Relaxed structures: MoTlF6

In MoTlF6, every Mo atom was replaced by Cr or W. Each began in the structure of MoTlF6, and the atoms and the lattice relaxed within its symmetry.

MoTlF6 (R-3), spin-polarized, relaxed in PBEsol (our DFT code) (doubtful):
{"group": "R-3", "cell": {"a": 6.141, "c": 16.446}, "sites": [["F", "18f", 0.0258, 0.2621, 0.5667], ["Mo", "3b", 0, 0, 0.5], ["Tl", "3a", 0, 0, 0]]}

MoTlF6 (R-3), spin-polarized, relaxed in r2SCAN (our DFT code) (doubtful: it relaxed to a cell whose proportions differ from the given one's by over 8%):
{"group": "R-3", "cell": {"a": 5.547, "c": 16.406}, "sites": [["F", "18f", 0.0315, 0.6018, 0.0988], ["Mo", "3b", 0, 0, 0.5], ["Tl", "3a", 0, 0, 0]]}

MoTlF6 (R-3), spin-polarized, relaxed in MS-B86bl (VASP):
{"group": "R-3", "cell": {"a": 6.555, "c": 16.81}, "sites": [["F", "18f", 0.0533, 0.7954, 0.5662], ["Mo", "3b", 0, 0, 0.5], ["Tl", "3a", 0, 0, 0]]}

CrTlF6 (R-3), spin-polarized, unstable to distortion according to a learned potential, relaxed in PBEsol (our DFT code):
{"group": "R-3", "cell": {"a": 5.388, "c": 15.185}, "sites": [["Cr", "3b", 0, 0, 0.5], ["F", "18f", 0.0361, 0.5948, 0.099], ["Tl", "3a", 0, 0, 0]]}

WTlF6 (R-3), relaxed in PBEsol (our DFT code) (doubtful):
{"group": "R-3", "cell": {"a": 6.471, "c": 16.186}, "sites": [["F", "18f", 0.0673, 0.4682, 0.2344], ["Tl", "3a", 0, 0, 0], ["W", "3b", 0, 0, 0.5]]}

WTlF6 (R-3), relaxed in r2SCAN (our DFT code):
{"group": "R-3", "cell": {"a": 6.638, "c": 16.223}, "sites": [["F", "18f", 0.0652, 0.5096, 0.2342], ["Tl", "3a", 0, 0, 0], ["W", "3b", 0, 0, 0.5]]}

WTlF6 (R-3), relaxed in MS-B86bl (VASP):
{"group": "R-3", "cell": {"a": 6.737, "c": 16.758}, "sites": [["F", "18f", 0.0697, 0.5779, 0.2328], ["Tl", "3a", 0, 0, 0], ["W", "3b", 0, 0, 0.5]]}

CrTlF6 (R-3), held on the lattice of MoTlF6, spin-polarized, relaxed in PBEsol (our DFT code) (doubtful):
{"group": "R-3", "cell": {"a": 6.129, "c": 16.488}, "sites": [["Cr", "3b", 0, 0, 0.5], ["F", "18f", 0.0598, 0.2601, 0.5622], ["Tl", "3a", 0, 0, 0]]}

CrTlF6 (R-3), held on the lattice of MoTlF6, spin-polarized, relaxed in r2SCAN (our DFT code) (doubtful):
{"group": "R-3", "cell": {"a": 5.554, "c": 16.12}, "sites": [["Cr", "3b", 0, 0, 0.5], ["F", "18f", 0.0142, 0.4821, 0.242], ["Tl", "3a", 0, 0, 0]]}
